Relaxed structures from a DFT study of one added water molecule (whole or as two hydroxyls) in amorphous Ga-Zn oxide (Ga:Zn = 5:1)

They can include metastable forms and reference structures, such as a clean host or a free molecule. Learned potentials proposed many of the starting structures, and made any amorphous part.

A periodic cell (Ga60H2O103Zn12), relaxed in r2SCAN:
177
Lattice="12.8299 0 0 0 12.8299 0 0 0 12.8299" pbc="T T T"
Ga 1.151 7.625 0.073
O 9.483 8.607 0.077
O 10.029 12.357 0.067
Ga 5.513 3.686 0.158
O 12.136 6.746 0.205
O 0.08 4.037 0.311
Ga 5.516 6.94 0.422
Ga 11.187 8.322 0.542
O 3.736 0.694 0.612
O 3.044 3.279 0.603
O 0.054 11.742 0.688
Ga 0.265 2.244 0.767
O 4.758 5.27 0.818
O 4.206 8.143 0.86
Ga 8.651 4.125 1.022
Ga 3.708 11.784 1.013
O 11.424 1.561 1.075
Ga 2.924 5.056 1.115
Ga 11.602 5.159 1.056
Ga 7.193 1.327 1.157
O 5.465 11.116 1.171
Ga 8.807 11.427 1.312
O 8.834 2.287 1.368
O 5.843 2.522 1.534
Ga 8.364 8.331 1.486
Ga 11.499 12.569 1.541
O 6.824 7.257 1.637
Ga 3.222 1.891 1.825
Zn 0.778 10.108 1.785
O 2.659 10.569 1.799
O 1.577 8.009 1.91
O 7.538 12.632 2.098
O 1.381 1.695 2.198
O 7.925 9.986 2.214
O 11.24 8.752 2.349
O 10.86 4.162 2.42
O 9.113 6.966 2.541
Zn 3.488 8.91 2.499
O 10.303 11.459 2.475
O 7.916 4.525 2.611
Zn 10.331 2.272 2.722
O 2.222 5.158 2.81
Ga 6.461 11.088 2.849
O 12.206 6.208 2.892
Ga 1.161 6.69 3.117
Zn 6.368 3.442 3.246
Ga 7.37 6.213 3.159
O 12.128 0.381 3.349
O 3.784 2.451 3.449
Ga 10.627 7.389 3.459
O 12.791 10.39 3.542
O 4.588 12.395 3.526
O 5.31 9.785 3.709
Ga 10.946 10.209 3.691
Ga 0.963 0.947 3.899
Ga 11.577 4.8 4.044
O 5.923 5.139 3.968
O 9.497 1.021 4.171
Zn 2.402 3.742 4.172
O 6.451 1.797 4.255
O 2.759 9.695 4.287
Ga 4.717 1.168 4.405
O 4.201 7.331 4.482
Ga 7.793 0.616 4.636
O 11.144 3 4.607
O 7.26 7.385 4.619
O 10.06 8.836 4.622
Ga 4.111 10.974 4.586
O 7.174 11.7 4.567
Ga 11.031 0.271 4.829
Ga 1.193 10.665 4.79
O 1.875 12.386 4.775
O 1.229 2.435 4.945
O 10.497 6.102 4.892
O 1.355 7.096 4.86
Ga 5.698 8.464 5.026
H 10.185 3.145 5.08
Ga 4.711 5.698 5.159
H 8.685 4.297 5.316
O 0.069 4.748 5.437
O 10.9 11.358 5.393
Ga 2.711 8.235 5.561
Ga 8.517 8.424 5.586
O 9.064 3.517 5.737
O 3.534 4.368 5.676
Ga 12.514 2.902 5.924
O 12.294 0.934 6.042
O 7.009 9.393 6.026
O 3.993 1.375 6.123
O 1.255 9.62 6.287
Ga 7.171 11.301 6.421
O 4.21 11.398 6.373
Ga 1.071 5.942 6.5
O 4.387 8.777 6.505
O 7.509 0.407 6.551
Ga 10.831 6.673 6.597
Zn 2.766 12.726 6.606
Ga 4.233 3.058 6.773
O 6.112 3.246 7.033
O 5.337 6.079 6.951
O 2.488 7.063 7.058
O 9.428 7.76 7.057
O 12.527 7.174 7.176
O 8.78 10.627 7.201
Ga 10.491 11.175 7.196
O 11.441 3.029 7.456
Ga 9.688 3.921 7.478
Ga 0.18 8.911 7.549
Ga 7.248 1.85 7.629
O 8.257 5.33 7.61
Ga 12.56 0.457 7.801
Ga 6.539 4.942 7.754
O 1.257 12.203 7.768
O 1.193 4.61 7.926
Ga 4.148 7.197 7.909
Ga 4.616 10.163 7.855
O 10.658 5.488 8.021
O 11.486 9.856 8.067
O 6.355 10.808 8.129
O 10.895 12.658 8.229
O 8.807 2.509 8.31
Ga 7.8 9.664 8.525
O 3.816 3.319 8.563
Ga 9.024 6.696 8.757
Zn 12.625 3.498 8.912
O 7.495 7.878 8.969
O 4.534 8.622 9.034
O 1.217 9.166 9.049
Ga 2.577 4.669 9.136
Ga 1.677 10.925 9.062
O 3.509 11.204 9.095
O 0.231 1.564 9.199
Zn 9.901 1.226 9.305
O 6.285 1.543 9.257
O 3.518 6.199 9.4
Zn 11.969 6.3 9.426
O 6.251 4.572 9.577
Ga 5.253 3.021 9.709
O 10.53 7.562 9.667
Ga 10.638 9.346 9.698
O 8.945 10.034 9.904
Zn 2.22 7.629 9.954
Zn 5.992 8.082 10.219
O 8.717 12.738 10.155
O 8.931 5.386 10.298
O 0.77 6.419 10.365
Ga 1.143 0.729 10.532
O 3.033 0.916 10.47
O 11.936 4.497 10.463
Ga 7.079 0.553 10.639
O 0.874 11.712 10.589
Ga 3.965 12.149 10.637
O 2.009 3.799 10.694
O 10.117 2.384 10.902
Ga 10.206 4.201 11.049
Ga 7.252 5.294 11.003
O 11.115 10.587 11.011
O 5.757 12.159 11.027
Ga 9.358 11.361 11.249
O 4.739 2.946 11.459
Ga 0.748 4.946 11.546
O 6.219 6.695 11.555
O 5.528 9.335 11.624
Ga 2.908 2.429 11.726
O 2.266 8.513 11.668
Ga 12.685 10.864 11.926
O 1.165 1.623 12.12
O 3.441 11.103 12.068
O 7.491 1.331 12.202
Ga 3.781 9.267 12.259
Ga 6.212 10.864 12.327
Zn 9.654 1.442 12.493
O 7.243 4.257 12.534
O 7.996 10.966 12.461
O 1.938 5.932 12.716
O 10.035 4.758 12.824
O 12.778 9.207 12.801

A periodic cell (Ga60H2O103Zn12), relaxed in HSE06:
177
Lattice="12.8299 0 0 0 12.8299 0 0 0 12.8299" pbc="T T T"
O 10.028 4.74 0.001
Ga 1.149 7.616 0.072
O 9.487 8.586 0.089
O 10.02 12.347 0.067
Ga 5.498 3.679 0.158
O 12.131 6.741 0.228
O 0.07 4.028 0.291
Ga 5.519 6.931 0.427
O 3.734 0.678 0.632
O 3.047 3.271 0.596
Ga 11.189 8.318 0.554
O 0.032 11.732 0.68
Ga 0.252 2.24 0.753
O 4.746 5.267 0.807
O 4.224 8.147 0.857
Ga 8.623 4.117 1.002
Ga 11.599 5.146 1.046
Ga 3.715 11.771 1.016
O 11.42 1.549 1.067
Ga 2.918 5.046 1.113
Ga 7.195 1.326 1.158
O 5.468 11.11 1.173
Ga 8.801 11.426 1.311
O 8.832 2.291 1.365
O 5.86 2.532 1.533
Ga 8.366 8.329 1.492
Ga 11.488 12.565 1.538
O 6.836 7.243 1.631
Ga 3.192 1.88 1.816
Zn 0.771 10.112 1.778
O 2.653 10.567 1.793
O 1.582 7.994 1.905
O 7.532 12.627 2.085
O 1.36 1.69 2.186
O 7.923 9.986 2.208
O 10.918 4.153 2.428
O 11.235 8.76 2.352
Zn 3.473 8.909 2.485
O 10.297 11.459 2.474
O 7.931 4.535 2.601
O 9.112 6.982 2.563
Zn 10.331 2.281 2.719
O 2.213 5.148 2.801
O 12.204 6.231 2.913
Ga 6.466 11.087 2.852
Ga 1.162 6.682 3.117
Zn 6.395 3.445 3.248
Ga 7.378 6.215 3.161
O 12.111 0.392 3.347
O 3.764 2.427 3.435
Ga 10.635 7.397 3.466
O 12.79 10.397 3.539
O 4.587 12.385 3.544
O 5.325 9.787 3.72
Ga 10.947 10.215 3.69
Ga 0.947 0.951 3.892
O 5.943 5.14 3.973
Ga 11.588 4.814 4.052
O 9.489 1.03 4.184
Zn 2.412 3.734 4.177
O 6.444 1.796 4.255
O 2.771 9.697 4.287
Ga 4.712 1.166 4.395
O 4.219 7.325 4.493
O 11.13 3.017 4.618
O 7.261 7.383 4.623
O 10.065 8.843 4.623
Ga 4.129 10.962 4.597
O 7.173 11.714 4.569
Ga 7.788 0.627 4.65
Ga 11.025 0.278 4.83
Ga 1.202 10.662 4.777
O 1.851 12.392 4.77
O 1.208 2.438 4.931
O 10.507 6.111 4.9
O 1.38 7.085 4.854
Ga 5.709 8.466 5.03
H 10.191 3.158 5.083
Ga 4.731 5.696 5.164
H 8.694 4.338 5.345
O 0.077 4.751 5.437
O 10.895 11.368 5.391
Ga 2.725 8.231 5.553
Ga 8.523 8.418 5.577
O 9.057 3.549 5.75
O 3.565 4.354 5.666
Ga 12.506 2.908 5.92
O 12.28 0.944 6.048
O 7.028 9.398 6.016
O 3.992 1.38 6.112
O 1.247 9.615 6.266
Ga 7.185 11.301 6.415
O 4.192 11.389 6.38
Ga 1.067 5.954 6.499
O 4.396 8.78 6.498
O 7.502 0.413 6.556
Ga 10.83 6.678 6.604
Zn 2.759 12.726 6.589
Ga 4.246 3.051 6.773
O 5.336 6.072 6.961
O 2.494 7.068 7.049
O 6.117 3.242 7.053
O 9.422 7.757 7.051
O 12.527 7.185 7.162
O 8.786 10.639 7.203
Ga 10.497 11.176 7.191
O 11.45 3.045 7.456
Ga 9.691 3.925 7.483
Ga 0.183 8.918 7.537
Ga 7.255 1.849 7.639
O 8.254 5.33 7.638
Ga 12.563 0.456 7.799
Ga 6.539 4.94 7.764
O 1.258 12.204 7.774
O 1.198 4.626 7.93
Ga 4.145 7.199 7.904
Ga 4.62 10.162 7.853
O 10.653 5.495 8.02
O 11.486 9.854 8.06
O 6.36 10.803 8.111
O 10.904 12.653 8.225
O 8.818 2.503 8.302
Ga 7.806 9.669 8.514
O 3.825 3.32 8.561
Ga 9.021 6.702 8.759
Zn 12.637 3.494 8.912
O 7.506 7.893 8.974
O 4.552 8.618 9.018
O 1.221 9.176 9.031
Ga 2.587 4.667 9.126
Ga 1.682 10.93 9.064
O 3.511 11.197 9.106
O 0.237 1.555 9.199
Zn 9.899 1.219 9.308
O 6.297 1.551 9.269
O 3.499 6.208 9.39
Zn 11.946 6.298 9.448
O 6.248 4.574 9.584
Ga 5.258 3.023 9.711
O 10.518 7.573 9.658
Ga 10.633 9.354 9.686
O 8.948 10.047 9.891
Zn 2.195 7.626 9.957
Zn 6 8.086 10.222
O 8.717 12.74 10.173
O 8.931 5.387 10.312
O 0.74 6.436 10.395
Ga 1.144 0.72 10.533
O 3.029 0.907 10.481
O 11.93 4.493 10.461
Ga 7.078 0.551 10.648
O 0.873 11.706 10.594
Ga 3.966 12.143 10.643
O 2.007 3.808 10.684
O 10.115 2.385 10.905
Ga 7.25 5.298 11.004
O 11.111 10.581 11.007
O 5.757 12.16 11.034
Ga 10.204 4.196 11.053
Ga 9.353 11.354 11.25
O 4.729 2.949 11.454
Ga 0.744 4.945 11.541
O 6.22 6.696 11.56
O 5.525 9.343 11.617
Ga 2.899 2.438 11.712
O 2.275 8.497 11.677
Ga 12.675 10.855 11.923
O 1.163 1.628 12.111
O 3.452 11.094 12.072
O 7.486 1.328 12.207
Ga 3.786 9.26 12.257
Ga 6.211 10.861 12.33
Zn 9.65 1.434 12.491
O 7.225 4.255 12.526
O 7.995 10.956 12.46
O 1.925 5.92 12.723
O 12.775 9.199 12.796

A periodic cell (Ga60H2O103Zn12), relaxed in r2SCAN:
177
Lattice="12.8299 0 0 0 12.8299 0 0 0 12.8299" pbc="T T T"
Ga 1.166 7.619 0.08
O 9.5 8.622 0.088
O 10.043 12.368 0.072
Ga 5.606 3.69 0.157
O 12.159 6.762 0.184
O 0.083 4.031 0.323
Ga 5.524 6.928 0.411
Ga 11.206 8.33 0.542
O 3.734 0.69 0.604
O 3.009 3.264 0.614
O 0.072 11.76 0.683
Ga 0.301 2.235 0.77
O 4.783 5.25 0.803
O 4.207 8.126 0.849
Ga 11.613 5.176 1.036
Ga 3.719 11.78 1.006
O 11.451 1.574 1.094
Ga 8.803 4.152 1.132
Ga 2.951 5.041 1.11
Ga 7.231 1.34 1.18
O 5.476 11.115 1.169
Ga 8.818 11.428 1.315
O 8.872 2.282 1.395
O 5.846 2.503 1.532
Ga 8.361 8.329 1.479
Ga 11.51 12.571 1.54
O 6.809 7.275 1.643
Ga 3.247 1.886 1.831
Zn 0.794 10.116 1.779
O 2.675 10.56 1.793
O 1.589 7.994 1.916
O 7.556 12.632 2.115
O 1.402 1.677 2.208
O 7.931 9.984 2.209
O 10.66 4.253 2.351
O 11.27 8.711 2.362
O 9.098 6.952 2.524
Zn 3.491 8.894 2.494
O 10.321 11.438 2.467
O 7.868 4.522 2.626
Zn 10.387 2.264 2.746
O 2.266 5.148 2.814
O 12.237 6.128 2.845
Ga 6.467 11.076 2.847
Ga 1.18 6.661 3.113
Zn 6.327 3.435 3.245
Ga 7.333 6.21 3.152
O 12.137 0.354 3.351
Ga 10.604 7.371 3.448
O 3.815 2.45 3.453
O 12.803 10.378 3.534
O 4.597 12.389 3.53
O 5.314 9.774 3.707
Ga 10.96 10.19 3.689
Ga 0.969 0.938 3.905
Ga 11.564 4.777 4.002
O 5.888 5.137 3.966
O 9.498 1.019 4.22
Zn 2.417 3.729 4.173
O 6.462 1.788 4.261
O 2.765 9.689 4.285
Ga 4.729 1.157 4.418
O 11.208 3.005 4.486
O 4.197 7.326 4.489
Ga 7.79 0.586 4.628
O 7.255 7.372 4.619
O 10.047 8.825 4.606
Ga 4.117 10.966 4.583
O 7.18 11.671 4.568
Ga 11.036 0.248 4.829
Ga 1.199 10.655 4.788
O 1.883 12.374 4.777
O 10.509 6.096 4.872
O 1.35 7.09 4.852
O 1.261 2.418 4.958
Ga 5.696 8.456 5.029
H 9.95 3.234 5.102
H 8.772 4.362 5.229
Ga 4.698 5.693 5.175
O 0.063 4.754 5.433
O 10.919 11.333 5.394
Ga 2.709 8.227 5.558
Ga 8.515 8.413 5.584
O 9.115 3.567 5.659
O 3.528 4.36 5.694
Ga 12.499 2.898 5.859
O 12.296 0.931 6.028
O 7.008 9.377 6.034
O 4.006 1.366 6.135
O 1.26 9.609 6.284
Ga 7.169 11.283 6.426
O 4.228 11.389 6.372
Ga 1.082 5.924 6.493
O 4.388 8.769 6.512
O 7.484 0.384 6.552
Ga 10.858 6.667 6.58
Zn 2.778 12.716 6.605
Ga 4.236 3.052 6.784
O 6.121 3.233 7.032
O 5.351 6.069 6.961
O 2.5 7.046 7.049
O 9.441 7.738 7.041
O 12.543 7.168 7.175
O 8.787 10.611 7.2
Ga 10.499 11.159 7.196
O 11.438 3.034 7.413
Ga 9.712 3.918 7.496
Ga 7.227 1.818 7.636
O 8.277 5.294 7.564
Ga 0.19 8.904 7.553
Ga 12.571 0.453 7.784
Ga 6.552 4.927 7.76
O 1.265 12.193 7.761
O 1.211 4.605 7.929
Ga 4.156 7.191 7.91
Ga 4.624 10.154 7.858
O 10.672 5.49 8.012
O 11.494 9.846 8.072
O 6.364 10.793 8.139
O 8.821 2.477 8.239
O 10.906 12.651 8.216
Ga 7.812 9.652 8.531
O 3.836 3.321 8.576
Ga 9.043 6.681 8.736
Zn 12.639 3.495 8.87
O 7.514 7.86 8.959
O 4.55 8.613 9.04
O 1.23 9.162 9.049
Ga 2.587 4.667 9.146
Ga 1.685 10.922 9.062
O 3.518 11.2 9.093
O 0.244 1.566 9.177
Zn 9.903 1.21 9.288
O 6.298 1.545 9.277
O 3.531 6.197 9.403
Zn 11.986 6.295 9.434
O 6.287 4.565 9.587
Ga 5.267 3.029 9.729
O 10.544 7.554 9.662
Ga 10.649 9.338 9.705
O 8.955 10.026 9.911
Zn 2.232 7.623 9.957
Zn 6.009 8.062 10.217
O 8.723 12.731 10.153
O 8.95 5.364 10.252
O 11.96 4.475 10.443
O 0.793 6.398 10.359
Ga 1.159 0.74 10.516
O 3.052 0.917 10.468
O 0.884 11.72 10.583
Ga 3.977 12.146 10.634
Ga 7.092 0.552 10.66
O 2.038 3.789 10.705
O 10.114 2.374 10.88
Ga 10.226 4.19 11.028
Ga 7.299 5.279 11.027
O 11.127 10.584 11.015
O 5.769 12.155 11.032
Ga 9.371 11.362 11.251
O 4.77 2.947 11.483
Ga 0.767 4.928 11.548
O 6.254 6.685 11.556
O 5.543 9.323 11.624
Ga 2.936 2.417 11.742
O 2.27 8.51 11.668
Ga 12.699 10.876 11.927
O 1.175 1.62 12.109
O 3.455 11.095 12.063
O 7.514 1.33 12.219
Ga 3.791 9.259 12.253
Ga 6.223 10.855 12.327
Zn 9.663 1.458 12.496
O 8.008 10.973 12.463
O 7.327 4.265 12.568
O 1.95 5.921 12.722
O 10.062 4.794 12.77
O 12.796 9.226 12.818

A periodic cell (Ga60H2O103Zn12), relaxed in HSE06:
177
Lattice="12.8299 0 0 0 12.8299 0 0 0 12.8299" pbc="T T T"
Ga 1.164 7.609 0.079
O 9.505 8.602 0.099
O 10.033 12.358 0.071
Ga 5.588 3.684 0.157
O 12.153 6.759 0.205
O 0.071 4.026 0.308
Ga 5.528 6.92 0.416
O 3.732 0.673 0.625
O 3.014 3.256 0.606
Ga 11.209 8.327 0.553
O 0.048 11.751 0.676
Ga 0.284 2.232 0.755
O 4.772 5.248 0.794
O 4.226 8.131 0.847
Ga 11.607 5.168 1.032
Ga 3.726 11.766 1.011
O 11.444 1.563 1.087
Ga 8.765 4.141 1.099
Ga 2.944 5.031 1.109
Ga 7.231 1.337 1.178
O 5.479 11.107 1.172
Ga 8.812 11.426 1.313
O 8.868 2.285 1.389
O 5.864 2.513 1.532
Ga 8.367 8.327 1.486
Ga 11.498 12.569 1.539
O 6.826 7.258 1.634
Ga 3.212 1.874 1.822
Zn 0.785 10.123 1.771
O 2.667 10.558 1.788
O 1.594 7.977 1.911
O 7.549 12.626 2.099
O 1.377 1.674 2.195
O 7.93 9.983 2.204
O 10.704 4.249 2.361
O 11.267 8.722 2.364
O 9.101 6.97 2.548
Zn 3.473 8.892 2.48
O 10.315 11.438 2.465
O 7.889 4.533 2.615
Zn 10.382 2.28 2.747
O 2.255 5.138 2.806
O 12.233 6.154 2.867
Ga 6.473 11.075 2.85
Ga 1.18 6.653 3.113
Zn 6.359 3.438 3.247
Ga 7.348 6.213 3.155
O 12.119 0.367 3.351
O 3.793 2.425 3.438
Ga 10.619 7.376 3.453
O 12.803 10.386 3.532
O 4.595 12.379 3.547
O 5.331 9.776 3.719
Ga 10.962 10.197 3.688
Ga 0.951 0.942 3.899
Ga 11.569 4.788 4.009
O 5.915 5.136 3.974
O 9.488 1.026 4.231
Zn 2.427 3.72 4.179
O 6.454 1.788 4.264
O 2.778 9.689 4.285
Ga 4.722 1.156 4.406
O 11.188 3.022 4.505
O 4.218 7.319 4.5
Ga 7.784 0.598 4.645
O 7.259 7.372 4.623
O 10.058 8.83 4.609
Ga 4.136 10.953 4.596
O 7.178 11.686 4.57
Ga 11.028 0.259 4.832
O 1.376 7.081 4.847
Ga 1.21 10.652 4.774
O 1.859 12.379 4.772
O 1.238 2.421 4.943
O 10.518 6.104 4.881
Ga 5.708 8.457 5.033
H 9.956 3.256 5.115
Ga 4.721 5.69 5.178
H 8.799 4.402 5.252
O 0.072 4.757 5.432
O 10.911 11.346 5.39
Ga 2.724 8.222 5.55
Ga 8.525 8.407 5.573
O 9.121 3.597 5.669
O 3.561 4.347 5.683
Ga 12.489 2.905 5.856
O 12.283 0.941 6.036
O 7.03 9.381 6.024
O 4.005 1.371 6.123
O 1.254 9.604 6.264
Ga 7.184 11.282 6.421
O 4.209 11.38 6.379
Ga 1.078 5.936 6.491
O 4.398 8.772 6.504
O 7.479 0.388 6.558
Ga 10.857 6.673 6.586
Zn 2.771 12.716 6.587
Ga 4.25 3.044 6.784
O 5.351 6.061 6.97
O 2.507 7.049 7.04
O 9.436 7.734 7.035
O 6.127 3.228 7.051
O 12.542 7.179 7.16
O 8.794 10.624 7.203
Ga 10.505 11.162 7.19
O 11.447 3.051 7.416
Ga 9.718 3.921 7.502
Ga 0.194 8.911 7.539
Ga 7.234 1.816 7.647
O 8.276 5.292 7.588
Ga 12.575 0.451 7.783
Ga 6.554 4.924 7.768
O 1.266 12.195 7.768
O 1.215 4.62 7.932
Ga 4.154 7.192 7.904
Ga 4.629 10.152 7.857
O 10.668 5.497 8.013
O 11.495 9.845 8.063
O 6.369 10.787 8.12
O 8.831 2.472 8.232
O 10.915 12.646 8.214
Ga 7.818 9.655 8.518
O 3.845 3.322 8.573
Ga 9.041 6.686 8.738
Zn 12.652 3.491 8.872
O 7.525 7.872 8.963
O 4.566 8.608 9.023
O 1.233 9.171 9.031
Ga 2.596 4.665 9.135
Ga 1.69 10.927 9.064
O 3.52 11.192 9.105
O 0.25 1.556 9.178
Zn 9.901 1.205 9.292
O 6.31 1.552 9.289
O 3.512 6.205 9.393
Zn 11.963 6.294 9.455
O 6.286 4.565 9.591
Ga 5.273 3.029 9.73
O 10.533 7.565 9.653
Ga 10.644 9.346 9.692
O 8.957 10.037 9.898
Zn 2.207 7.62 9.96
Zn 6.016 8.066 10.219
O 8.723 12.733 10.169
O 8.949 5.365 10.265
O 11.953 4.473 10.441
O 0.763 6.416 10.391
Ga 1.158 0.731 10.518
O 3.047 0.908 10.481
O 0.883 11.714 10.587
Ga 3.978 12.139 10.642
Ga 7.091 0.547 10.667
O 2.034 3.799 10.694
O 10.113 2.375 10.883
Ga 10.224 4.186 11.032
Ga 7.296 5.284 11.025
O 11.122 10.579 11.009
O 5.768 12.156 11.039
Ga 9.366 11.354 11.252
O 4.76 2.951 11.476
Ga 0.762 4.928 11.545
O 6.253 6.684 11.559
O 5.541 9.33 11.617
Ga 2.925 2.428 11.728
O 2.28 8.493 11.677
Ga 12.688 10.867 11.923
O 1.17 1.627 12.1
O 3.466 11.085 12.068
O 7.508 1.327 12.221
Ga 3.797 9.251 12.251
Ga 6.222 10.852 12.329
Zn 9.659 1.448 12.494
O 8.006 10.963 12.461
O 7.307 4.263 12.559
O 1.938 5.909 12.729
O 10.054 4.778 12.778
O 12.794 9.218 12.812
